Relaxed surfaces of SbTlFr2 (Fm-3m)

Miller indices refer to the conventional cell with roughly a = 9.1 Å. A slab's termination, or an adsorbate's site, needn't be the most stable one. Unless it was free, the lattice is the bulk crystal's, which may come from another functional.

A (111) slab (6 Fr, 3 Sb and 3 Tl atoms), relaxed in r2SCAN with the first 4 atoms held:
12
Lattice="6.4563 0 0 -3.2282 5.5913 0 0 0 31.1968" pbc="T T F"
Tl 3.228 1.864 13.622
Fr 0 0 14.939
Sb 0 3.728 16.257
Fr 3.228 1.864 17.575
Fr 3.228 1.864 8.926
Tl 0 3.728 9.004
Sb 0 0 10.381
Fr 0 3.728 12.461
Tl 0 0 19.871
Fr 0 3.728 20.278
Sb 3.228 1.864 21.538
Fr 0 0 23.591

A (100) slab (6 Fr, 3 Sb and 3 Tl atoms), relaxed in r2SCAN with the first 4 atoms held:
12
Lattice="6.4563 0 0 0 6.4563 0 0 0 28.1132" pbc="T T F"
Tl 0 0 12.915
Sb 3.228 3.228 12.915
Fr 3.228 0 15.198
Fr 0 3.228 15.198
Tl 3.228 3.228 9.168
Sb 0 0 9.482
Fr 3.228 0 11.035
Fr 0 3.228 11.035
Tl 3.228 3.228 17.455
Sb 0 0 17.805
Fr 3.228 0 19.956
Fr 0 3.228 19.956

A (331) slab (28 Fr, 14 Sb and 14 Tl atoms), relaxed in r2SCAN with the first 22 atoms held:
56
Lattice="6.4563 0 0 0 28.1424 0 0 0 31.3629" pbc="T T F"
Fr 3.228 12.59 13.063
Fr 0 26.661 13.063
Sb 0 10.368 13.587
Sb 3.228 24.439 13.587
Fr 3.228 8.146 14.11
Fr 0 22.218 14.11
Tl 0 5.925 14.634
Tl 3.228 19.996 14.634
Fr 3.228 3.703 15.158
Fr 0 17.774 15.158
Sb 0 1.481 15.681
Sb 3.228 15.552 15.681
Fr 0 13.331 16.205
Fr 3.228 27.402 16.205
Tl 3.228 11.109 16.729
Tl 0 25.18 16.729
Fr 0 8.887 17.252
Fr 3.228 22.958 17.252
Sb 3.228 6.665 17.776
Sb 0 20.736 17.776
Fr 0 4.444 18.3
Fr 3.228 18.515 18.3
Fr 3.228 1.816 7.133
Fr 0 12.131 7.212
Tl 0 3.273 8.686
Sb 3.228 13.849 8.889
Fr 0 16.022 9.066
Sb 0 0.341 9.248
Fr 3.228 20.452 9.477
Tl 3.228 11.069 9.601
Fr 3.228 25.898 9.876
Fr 0 6.841 10.158
Sb 3.228 4.385 10.354
Tl 0 22.123 10.486
Tl 0 10.73 10.773
Tl 3.228 1.408 10.926
Sb 0 19.354 11.344
Fr 3.228 16.757 12.019
Fr 0 2.858 12.275
Fr 0 0.105 19.088
Fr 3.228 14.348 19.344
Sb 0 11.751 20.018
Tl 3.228 1.555 20.437
Tl 0 20.375 20.59
Tl 0 8.982 20.877
Sb 3.228 26.719 21.009
Fr 0 24.264 21.205
Fr 3.228 5.207 21.487
Tl 3.228 20.036 21.762
Fr 3.228 10.653 21.886
Sb 0 2.622 22.115
Fr 0 15.083 22.297
Sb 3.228 17.256 22.474
Tl 0 27.832 22.677
Fr 3.228 1.146 24.23
Fr 0 18.974 24.151
